Relaxed structures: P-6m2 NbN(10-10) on Pbcn MgNb2O6(100)

10 cells of NbN(10-10) on 3 of MgNb2O6(100), with [0001] along [010]; the film is strained by +2.1% and −1.1% in the plane and −0.3% along its normal. The learned potential PET-MAD placed the film on the substrate, for up to three pairs of terminations. DFT then relaxed up to 6 Å on each side of the interface, with the rest of the substrate held and the rest of the film rigid, and the same atoms of each slab alone.

The interface (18 Mg, 50 N, 86 Nb and 108 O atoms), relaxed in r2SCAN+rVV10:
262
Lattice="0 5.6844 0 -15.043 0 0 0 0 46.08" pbc="T T F"
Mg -11.045 4.141 6.534
Mg -6.031 4.141 6.534
Mg -1.016 4.141 6.534
O -11.849 2.431 6.874
O -6.835 2.431 6.874
O -1.82 2.431 6.874
O -14.991 0.307 7.092
O -9.977 0.307 7.092
O -4.963 0.307 7.092
O -14.376 3.428 7.051
O -9.361 3.428 7.051
O -4.347 3.428 7.051
O -12.383 5.32 7.152
O -7.368 5.32 7.152
O -2.354 5.32 7.152
Nb -11.337 1.192 8.041
Nb -6.323 1.192 8.041
Nb -1.309 1.192 8.041
Nb -13.822 4.658 8.215
Nb -8.807 4.658 8.215
Nb -3.793 4.658 8.215
O -12.988 0.807 9.277
O -7.974 0.807 9.277
O -2.959 0.807 9.277
O -10.473 4.962 9.356
O -5.458 4.962 9.356
O -0.444 4.962 9.356
O -10.428 2.15 9.494
O -5.413 2.15 9.494
O -0.399 2.15 9.494
O -12.917 3.562 9.533
O -7.903 3.562 9.533
O -2.888 3.562 9.533
Nb -13.81 1.805 10.724
Nb -8.795 1.805 10.724
Nb -3.781 1.805 10.724
Nb -11.291 3.886 10.735
Nb -6.276 3.886 10.735
Nb -1.262 3.886 10.735
O -12.176 2.243 11.639
O -7.161 2.243 11.639
O -2.147 2.243 11.639
O -14.683 3.442 11.639
O -9.669 3.442 11.639
O -4.654 3.442 11.639
O -14.601 0.645 11.863
O -9.587 0.645 11.863
O -4.572 0.645 11.863
O -12.094 5.04 11.863
O -7.08 5.04 11.863
O -2.065 5.04 11.863
Mg -11.282 0.938 12.984
Mg -6.268 0.938 12.984
Mg -1.254 0.938 12.984
Mg -13.789 4.747 12.984
Mg -8.775 4.747 12.984
Mg -3.761 4.747 12.984
O -12.978 0.645 14.104
O -7.963 0.645 14.104
O -2.949 0.645 14.104
O -10.47 5.04 14.104
O -5.456 5.04 14.104
O -0.442 5.04 14.104
O -10.389 2.243 14.328
O -5.375 2.243 14.328
O -0.36 2.243 14.328
O -12.896 3.442 14.328
O -7.882 3.442 14.328
O -2.867 3.442 14.328
Nb -13.78 1.794 15.24
Nb -8.765 1.794 15.24
Nb -3.751 1.794 15.24
Nb -11.272 3.89 15.24
Nb -6.258 3.89 15.24
Nb -1.244 3.89 15.24
O -12.133 2.14 16.44
O -7.118 2.14 16.44
O -2.104 2.14 16.44
O -14.64 3.544 16.44
O -9.625 3.544 16.44
O -4.611 3.544 16.44
O -14.64 0.702 16.606
O -9.625 0.702 16.606
O -4.611 0.702 16.606
O -12.133 4.982 16.606
O -7.118 4.982 16.606
O -2.104 4.982 16.606
Nb -11.272 1.048 17.806
Nb -6.258 1.048 17.806
Nb -1.244 1.048 17.806
Nb -13.78 4.636 17.806
Nb -8.765 4.636 17.806
Nb -3.751 4.636 17.806
O -12.896 0.6 18.718
O -7.882 0.6 18.718
O -2.867 0.6 18.718
O -10.389 5.085 18.718
O -5.375 5.085 18.718
O -0.36 5.085 18.718
O -10.47 2.197 18.941
O -5.456 2.197 18.941
O -0.442 2.197 18.941
O -12.978 3.487 18.941
O -7.963 3.487 18.941
O -2.949 3.487 18.941
Mg -13.789 1.904 20.062
Mg -8.775 1.904 20.062
Mg -3.761 1.904 20.062
Mg -11.282 3.78 20.062
Mg -6.268 3.78 20.062
Mg -1.254 3.78 20.062
O -12.094 2.197 21.183
O -7.08 2.197 21.183
O -2.065 2.197 21.183
O -14.601 3.487 21.183
O -9.587 3.487 21.183
O -4.572 3.487 21.183
O -14.683 0.6 21.406
O -9.669 0.6 21.406
O -4.654 0.6 21.406
O -12.176 5.085 21.406
O -7.161 5.085 21.406
O -2.147 5.085 21.406
Nb -11.303 1.028 22.303
Nb -6.285 1.049 22.327
Nb -1.275 1.04 22.328
Nb -13.807 4.641 22.307
Nb -8.771 4.633 22.302
Nb -3.775 4.633 22.323
O -7.915 0.698 23.521
O -10.392 4.976 23.463
O -5.396 4.962 23.527
O -0.372 4.96 23.533
O -12.944 0.675 23.554
O -2.917 0.709 23.562
O -12.997 3.514 23.646
O -10.457 2.051 23.707
O -7.949 3.548 23.689
O -2.936 3.576 23.717
O -0.451 2.004 23.807
O -5.459 2.059 23.777
Nb -11.331 3.86 24.717
Nb -6.341 3.914 24.875
Nb -1.256 3.863 24.868
Nb -13.832 1.59 25.042
Nb -8.834 1.682 24.959
Nb -3.84 1.668 24.996
O -9.935 3.195 25.824
O -11.859 5.142 25.829
O -12.45 2.502 25.905
O -14.838 3.198 25.903
O -4.912 3.211 25.95
O -6.989 5.187 25.929
O -2.46 2.543 25.98
O -7.53 2.588 26.014
O -1.818 5.132 25.999
O -9.445 0.449 26.067
O -4.396 0.413 26.142
O -14.275 0.401 26.33
Mg -3.523 4.393 26.54
Mg -13.422 4.329 26.586
Mg -8.687 4.419 26.55
N -12.548 4.336 28.606
N -3.458 4.35 28.627
N -9.405 4.359 28.606
N -3.448 1.512 28.749
N -6.471 4.348 28.707
N -0.425 4.348 28.698
N -12.465 1.511 28.754
N -9.476 1.518 28.767
N -6.46 1.505 28.755
N -0.46 1.524 28.761
Nb -14.011 0.106 29.244
Nb -10.974 0.106 29.223
Nb -4.965 0.101 29.248
Nb -10.98 2.915 29.233
Nb -7.942 0.097 29.309
Nb -1.938 0.098 29.251
Nb -14.007 2.931 29.319
Nb -7.939 2.922 29.282
Nb -4.968 2.924 29.262
Nb -1.944 2.92 29.254
N -13.986 1.511 31.047
N -10.976 1.51 31.031
N -4.955 1.511 31.037
N -1.951 1.508 31.04
N -13.981 4.357 31.032
N -10.976 4.354 30.979
N -7.968 4.351 31.035
N -4.95 4.353 31.014
N -1.955 4.355 31.01
N -7.963 1.509 31.053
Nb -12.475 0.089 31.852
Nb -9.477 0.088 31.857
Nb -6.456 0.088 31.864
Nb -3.452 0.088 31.856
Nb -0.448 0.089 31.859
Nb -12.473 2.934 31.858
Nb -9.476 2.933 31.856
Nb -6.457 2.933 31.864
Nb -3.452 2.933 31.858
Nb -0.449 2.934 31.865
N -12.478 1.511 33.565
N -9.469 1.511 33.565
N -6.46 1.511 33.565
N -3.452 1.511 33.565
N -0.443 1.511 33.565
N -12.478 4.353 33.565
N -9.469 4.353 33.565
N -6.46 4.353 33.565
N -3.452 4.353 33.565
N -0.443 4.353 33.565
Nb -13.986 0.09 34.408
Nb -10.977 0.09 34.408
Nb -7.968 0.09 34.408
Nb -4.96 0.09 34.408
Nb -1.951 0.09 34.408
Nb -13.986 2.932 34.408
Nb -10.977 2.932 34.408
Nb -7.968 2.932 34.408
Nb -4.96 2.932 34.408
Nb -1.951 2.932 34.408
N -13.987 1.512 36.112
N -10.979 1.512 36.112
N -7.97 1.512 36.112
N -4.961 1.512 36.112
N -1.953 1.512 36.112
N -13.987 4.354 36.112
N -10.979 4.354 36.112
N -7.97 4.354 36.112
N -4.961 4.354 36.112
N -1.953 4.354 36.112
Nb -12.483 0.09 36.964
Nb -9.474 0.09 36.964
Nb -6.465 0.09 36.964
Nb -3.457 0.09 36.964
Nb -0.448 0.09 36.964
Nb -12.483 2.933 36.964
Nb -9.474 2.933 36.964
Nb -6.465 2.933 36.964
Nb -3.457 2.933 36.964
Nb -0.448 2.933 36.964
N -12.482 1.511 38.655
N -9.473 1.511 38.655
N -6.465 1.511 38.655
N -3.456 1.511 38.655
N -0.448 1.511 38.655
N -12.482 4.353 38.655
N -9.473 4.353 38.655
N -6.465 4.353 38.655
N -3.456 4.353 38.655
N -0.448 4.353 38.655
Nb -13.986 0.094 39.471
Nb -10.978 0.094 39.471
Nb -7.969 0.094 39.471
Nb -4.96 0.094 39.471
Nb -1.952 0.094 39.471
Nb -13.986 2.936 39.471
Nb -10.978 2.936 39.471
Nb -7.969 2.936 39.471
Nb -4.96 2.936 39.471
Nb -1.952 2.936 39.471

The strained slab of P-6m2 NbN(10-10) alone (50 N and 50 Nb atoms), relaxed in r2SCAN+rVV10:
100
Lattice="0 5.6844 0 -15.043 0 0 0 0 24" pbc="T T F"
N -12.469 1.51 6.628
N -9.461 1.51 6.627
N -6.452 1.51 6.628
N -3.444 1.51 6.627
N -0.435 1.51 6.627
N -12.469 4.353 6.628
N -9.461 4.353 6.628
N -6.452 4.353 6.628
N -3.443 4.353 6.627
N -0.435 4.353 6.628
Nb -13.974 0.089 7.21
Nb -10.965 0.089 7.21
Nb -7.957 0.089 7.21
Nb -4.948 0.089 7.21
Nb -1.939 0.089 7.21
Nb -13.974 2.932 7.21
Nb -10.965 2.932 7.21
Nb -7.957 2.932 7.21
Nb -4.948 2.932 7.21
Nb -1.939 2.932 7.21
N -13.973 1.51 8.971
N -10.965 1.51 8.971
N -7.956 1.51 8.971
N -4.948 1.51 8.97
N -1.939 1.51 8.971
N -13.973 4.353 8.97
N -10.965 4.353 8.97
N -7.956 4.353 8.971
N -4.948 4.353 8.971
N -1.939 4.353 8.971
Nb -12.469 0.089 9.804
Nb -9.46 0.089 9.804
Nb -6.452 0.089 9.804
Nb -3.443 0.089 9.804
Nb -0.434 0.089 9.804
Nb -12.469 2.931 9.804
Nb -9.46 2.931 9.804
Nb -6.452 2.931 9.804
Nb -3.443 2.931 9.804
Nb -0.434 2.931 9.804
N -12.468 1.51 11.511
N -9.459 1.51 11.511
N -6.451 1.51 11.511
N -3.442 1.51 11.511
N -0.433 1.51 11.511
N -12.468 4.352 11.511
N -9.459 4.352 11.511
N -6.451 4.352 11.511
N -3.442 4.352 11.511
N -0.433 4.352 11.511
Nb -13.976 0.089 12.355
Nb -10.967 0.089 12.355
Nb -7.958 0.089 12.355
Nb -4.95 0.089 12.355
Nb -1.941 0.089 12.355
Nb -13.976 2.932 12.355
Nb -10.967 2.932 12.355
Nb -7.958 2.932 12.355
Nb -4.95 2.932 12.355
Nb -1.941 2.932 12.355
N -13.977 1.511 14.059
N -10.969 1.511 14.059
N -7.96 1.511 14.059
N -4.952 1.511 14.059
N -1.943 1.511 14.059
N -13.977 4.353 14.059
N -10.969 4.353 14.059
N -7.96 4.353 14.059
N -4.952 4.353 14.059
N -1.943 4.353 14.059
Nb -12.473 0.09 14.91
Nb -9.464 0.09 14.91
Nb -6.456 0.09 14.91
Nb -3.447 0.09 14.91
Nb -0.439 0.09 14.91
Nb -12.473 2.932 14.91
Nb -9.464 2.932 14.91
Nb -6.456 2.932 14.91
Nb -3.447 2.932 14.91
Nb -0.439 2.932 14.91
N -12.472 1.51 16.602
N -9.464 1.51 16.602
N -6.455 1.51 16.602
N -3.446 1.51 16.602
N -0.438 1.51 16.602
N -12.472 4.352 16.602
N -9.464 4.352 16.602
N -6.455 4.352 16.602
N -3.446 4.352 16.602
N -0.438 4.352 16.602
Nb -13.976 0.093 17.418
Nb -10.968 0.093 17.418
Nb -7.959 0.093 17.418
Nb -4.951 0.093 17.418
Nb -1.942 0.093 17.418
Nb -13.976 2.936 17.418
Nb -10.968 2.936 17.418
Nb -7.959 2.936 17.418
Nb -4.951 2.936 17.418
Nb -1.942 2.936 17.418
